Relaxed structures: P63/mmc AlTi4N3(0001) on I-4 BAsO4(100)

11 cells of AlTi4N3(0001) on 3 of BAsO4(100), with [5-4-10] along [011]; the film is strained by +4.9% and +2.4% in the plane and −2.1% along its normal. The learned potential PET-MAD placed the film on the substrate, for up to three pairs of terminations. DFT then relaxed up to 6 Å on each side of the interface, with the rest of the substrate held and the rest of the film rigid, and the same atoms of each slab alone.

The interface (11 Al, 27 As, 27 B, 33 N, 108 O and 44 Ti atoms), relaxed in r2SCAN+rVV10:
250
Lattice="4.4472 6.8046 0 -8.8945 6.8046 0 0 0 44.8" pbc="T T F"
O -1.49 4.058 7.075
O -5.938 10.863 7.075
O -1.49 10.863 7.075
O -3.524 5.933 7.766
O 0.923 5.933 7.766
O -3.524 12.737 7.766
As -2.167 4.945 8.213
As 2.28 4.945 8.213
As -2.167 11.75 8.213
B -4.31 6.535 8.71
B 0.138 6.535 8.71
B -4.31 13.34 8.71
O -5.6 6.198 8.958
O -1.153 6.198 8.958
O 3.295 6.198 8.958
O -8.195 7.59 9.418
O -3.748 7.59 9.418
O 0.7 7.59 9.418
O -2.9 4.258 9.614
O 1.547 4.258 9.614
O -2.9 11.063 9.614
O -1.248 2.603 9.895
O -5.695 9.407 9.895
O -1.248 9.407 9.895
As -0.03 1.728 10.646
B -2.234 3.441 10.597
B 2.213 3.441 10.597
As -4.477 8.532 10.646
As -0.03 8.532 10.646
B -2.234 10.245 10.597
O -3.239 2.638 11.329
O 1.208 2.638 11.329
O -3.239 9.442 11.329
O -1.5 4.206 11.622
O -5.947 11.011 11.622
O -1.5 11.011 11.622
O -0.732 0.8 11.863
O -5.18 7.605 11.863
O -0.732 7.605 11.863
O -3.455 6.006 12.129
O 0.993 6.006 12.129
O -3.455 12.811 12.129
B 0 0 12.856
As -6.671 5.103 12.856
As -2.224 5.103 12.856
As 2.224 5.103 12.856
B -4.447 6.805 12.856
B 0 6.805 12.856
O -5.439 6.006 13.589
O -0.992 6.006 13.589
O 3.455 6.006 13.589
O -8.161 7.603 13.848
O -3.714 7.603 13.848
O 0.734 7.603 13.848
O -2.957 4.2 14.087
O 1.49 4.201 14.087
O -2.957 11.005 14.087
O -1.232 2.604 14.346
O -5.679 9.409 14.346
O -1.232 9.409 14.346
As 0 1.701 15.079
B -2.224 3.402 15.079
B 2.224 3.402 15.079
As -4.447 8.506 15.079
As 0 8.506 15.079
B -2.224 10.207 15.079
O -3.216 2.604 15.813
O 1.232 2.604 15.813
O -3.216 9.409 15.813
O -1.49 4.2 16.071
O -5.937 11.005 16.071
O -1.49 11.005 16.071
O -0.734 0.798 16.311
O -5.181 7.603 16.311
O -0.734 7.603 16.311
O -3.455 6.006 16.569
O 0.992 6.006 16.569
O -3.455 12.811 16.569
B 0 0 17.303
As -6.671 5.103 17.303
As -2.224 5.103 17.303
As 2.224 5.103 17.303
B -4.447 6.805 17.303
B 0 6.805 17.303
O -5.439 6.006 18.037
O -0.992 6.006 18.037
O 3.455 6.006 18.037
O -8.161 7.603 18.295
O -3.714 7.603 18.295
O 0.734 7.603 18.295
O -2.957 4.2 18.535
O 1.49 4.201 18.535
O -2.957 11.005 18.535
O -1.232 2.604 18.793
O -5.679 9.409 18.793
O -1.232 9.409 18.793
As 0 1.701 19.527
B -2.224 3.402 19.527
B 2.224 3.402 19.527
As -4.447 8.506 19.527
As 0 8.506 19.527
B -2.224 10.207 19.527
O -3.216 2.604 20.26
O 1.232 2.604 20.26
O -3.216 9.409 20.26
O -1.49 4.2 20.519
O -5.937 11.005 20.519
O -1.49 11.005 20.519
O -0.734 0.798 20.758
O -5.181 7.603 20.758
O -0.734 7.603 20.758
O -3.455 6.006 21.017
O 0.992 6.006 21.017
O -3.455 12.811 21.017
B -0.004 0.003 21.744
As -6.662 5.115 21.742
B -4.447 6.808 21.745
B -0.023 6.766 21.727
As -2.249 5.075 21.756
As 2.224 5.108 21.75
O -5.439 6.018 22.474
O -1.017 5.983 22.462
O 3.456 6.014 22.471
O 0.71 7.535 22.726
O -8.165 7.631 22.725
O -3.717 7.629 22.737
O -2.977 4.19 22.99
O 1.5 4.252 23.008
O -2.916 11.009 22.974
O -1.134 2.771 23.271
O -1.187 9.428 23.276
O -5.629 9.527 23.265
As 0.06 1.8 23.922
As 0.017 8.465 23.925
As -4.397 8.614 23.923
B -2.226 3.439 24.039
B -2.168 10.279 24.017
B 2.257 3.522 24.063
O -3.129 2.417 24.61
O 1.3 2.605 24.711
O -3.146 9.431 24.704
O -5.99 11.119 25.036
O -1.492 11.098 24.98
O -0.631 0.889 25.208
O -1.788 4.178 25.161
O -0.603 7.462 25.175
O -4.99 7.738 25.257
O -7.714 6.172 25.417
O -3.647 5.833 25.575
B -8.703 6.894 25.984
B -4.119 6.983 26.056
As -2.29 11.786 26.37
As -3.041 4.335 26.456
B -0.139 7.306 26.463
As 2.166 4.823 26.617
O 0.943 7.92 27.073
O -0.848 6.427 27.289
O -3.829 7.453 27.332
O -0.006 0.119 27.353
O -0.451 3.036 27.49
O -6.566 8.591 27.512
O -1.4 9.223 27.464
Ti 1.269 3.311 28.343
Ti 0.384 9.577 28.285
Ti -1.076 1.553 28.512
Ti -1.532 4.511 28.466
Ti 0.895 6.371 28.49
Ti -1.996 7.727 28.535
Ti -4.948 8.831 28.517
Ti -2.378 10.628 28.528
Ti -5.206 12.023 28.534
Ti -4.386 5.796 28.602
Ti -7.229 7.119 28.606
N -2.274 2.915 29.542
N -5.109 4.134 29.601
N 0.215 4.764 29.602
N -2.635 5.992 29.594
N 2.624 6.631 29.57
N -0.233 7.847 29.618
N -3.091 9.07 29.64
N -5.899 10.328 29.625
N -3.451 12.183 29.614
N 0.559 1.661 29.672
N -5.47 7.231 29.652
Ti 1.536 8.058 30.747
Ti -0.489 3.137 30.789
Ti -3.32 4.327 30.768
Ti 1.958 4.986 30.792
Ti -6.154 5.593 30.819
Ti -0.938 6.16 30.797
Ti 4.313 6.77 30.826
Ti -3.727 7.433 30.812
Ti -6.558 8.673 30.84
Ti -1.272 9.298 30.821
Ti -4.089 10.54 30.785
N -1.18 1.46 32.032
N 1.249 3.326 32.035
N -1.58 4.548 32.028
N -4.401 5.782 32.044
N 0.847 6.408 32.017
N -7.243 7.027 32.046
N -1.974 7.649 32.033
N -4.817 8.884 32.043
N 0.458 9.492 32.02
N -2.382 10.737 32.035
N -5.221 11.959 32.044
Ti 0.573 1.666 33.243
Ti -2.257 2.903 33.243
Ti -5.087 4.14 33.243
Ti 0.168 4.759 33.243
Ti -2.662 5.996 33.243
Ti 2.594 6.614 33.243
Ti -5.492 7.233 33.243
Ti -0.236 7.852 33.243
Ti -3.066 9.089 33.243
Ti -5.896 10.326 33.243
Ti -3.47 12.182 33.243
N -0.502 3.108 34.418
N -3.332 4.345 34.418
N 1.924 4.964 34.418
N -6.162 5.583 34.418
N -0.907 6.201 34.418
N 4.349 6.82 34.418
N -3.737 7.438 34.418
N 1.519 8.057 34.418
N -6.567 8.676 34.418
N -1.311 9.294 34.418
N -4.141 10.531 34.418
Ti -1.174 1.458 35.528
Ti 1.252 3.314 35.528
Ti -1.578 4.551 35.528
Ti -4.408 5.788 35.528
Ti 0.848 6.407 35.528
Ti -7.238 7.026 35.528
Ti -1.983 7.644 35.528
Ti -4.813 8.882 35.528
Ti 0.443 9.5 35.528
Ti -2.387 10.737 35.528
Ti -5.217 11.975 35.528
Al 0.6 1.658 37.716
Al -2.23 2.895 37.716
Al -5.06 4.132 37.716
Al 0.195 4.751 37.716
Al -2.635 5.988 37.716
Al 2.621 6.607 37.716
Al -5.465 7.225 37.716
Al -0.209 7.844 37.716
Al -3.039 9.081 37.716
Al -5.869 10.318 37.716
Al -3.443 12.174 37.716

The strained slab of P63/mmc AlTi4N3(0001) alone (11 Al, 33 N and 44 Ti atoms), relaxed in r2SCAN+rVV10:
88
Lattice="4.4472 6.8046 0 -8.8945 6.8046 0 0 0 22.4" pbc="T T F"
Ti -1.236 1.439 6.611
Ti 1.19 3.295 6.611
Ti -1.64 4.532 6.611
Ti -4.47 5.769 6.611
Ti 0.786 6.388 6.611
Ti -7.301 7.007 6.611
Ti -2.044 7.626 6.611
Ti -4.875 8.862 6.611
Ti 0.381 9.481 6.611
Ti -2.449 10.718 6.611
Ti -5.279 11.956 6.611
N 0.517 1.647 7.668
N -2.313 2.884 7.668
N -5.143 4.122 7.668
N 0.113 4.74 7.668
N -2.717 5.978 7.668
N 2.539 6.596 7.668
N -5.547 7.214 7.668
N -0.291 7.833 7.668
N -3.122 9.07 7.668
N -5.952 10.308 7.668
N -3.526 12.164 7.668
Ti -0.557 3.09 8.871
Ti -3.387 4.327 8.871
Ti 1.869 4.945 8.871
Ti -6.217 5.564 8.87
Ti -0.961 6.183 8.871
Ti 4.295 6.801 8.871
Ti -3.791 7.42 8.871
Ti 1.465 8.038 8.871
Ti -6.621 8.657 8.871
Ti -1.365 9.275 8.871
Ti -4.196 10.513 8.871
N -1.233 1.441 10.106
N 1.192 3.297 10.106
N -1.638 4.534 10.106
N -4.468 5.771 10.105
N 0.788 6.39 10.106
N -7.298 7.008 10.106
N -2.042 7.627 10.106
N -4.872 8.864 10.106
N 0.384 9.483 10.106
N -2.446 10.72 10.106
N -5.276 11.957 10.106
Ti 0.516 1.649 11.304
Ti -2.314 2.886 11.304
Ti -5.145 4.123 11.304
Ti 0.111 4.742 11.304
Ti -2.719 5.979 11.304
Ti 2.537 6.597 11.304
Ti -5.549 7.216 11.304
Ti -0.293 7.835 11.304
Ti -3.123 9.072 11.304
Ti -5.953 10.309 11.304
Ti -3.527 12.165 11.304
N -0.56 3.091 12.479
N -3.39 4.329 12.479
N 1.866 4.947 12.479
N -6.22 5.566 12.479
N -0.964 6.184 12.479
N 4.292 6.803 12.479
N -3.794 7.422 12.479
N 1.462 8.04 12.479
N -6.624 8.659 12.479
N -1.368 9.277 12.479
N -4.198 10.515 12.479
Ti -1.231 1.441 13.588
Ti 1.194 3.297 13.588
Ti -1.636 4.534 13.588
Ti -4.466 5.772 13.588
Ti 0.79 6.39 13.588
Ti -7.296 7.009 13.588
Ti -2.04 7.627 13.588
Ti -4.87 8.865 13.588
Ti 0.386 9.483 13.588
Ti -2.444 10.72 13.588
Ti -5.274 11.958 13.588
Al 0.542 1.641 15.777
Al -2.288 2.878 15.777
Al -5.118 4.115 15.777
Al 0.138 4.734 15.777
Al -2.692 5.971 15.777
Al 2.564 6.59 15.777
Al -5.522 7.208 15.777
Al -0.266 7.827 15.777
Al -3.096 9.064 15.777
Al -5.926 10.302 15.777
Al -3.501 12.157 15.777
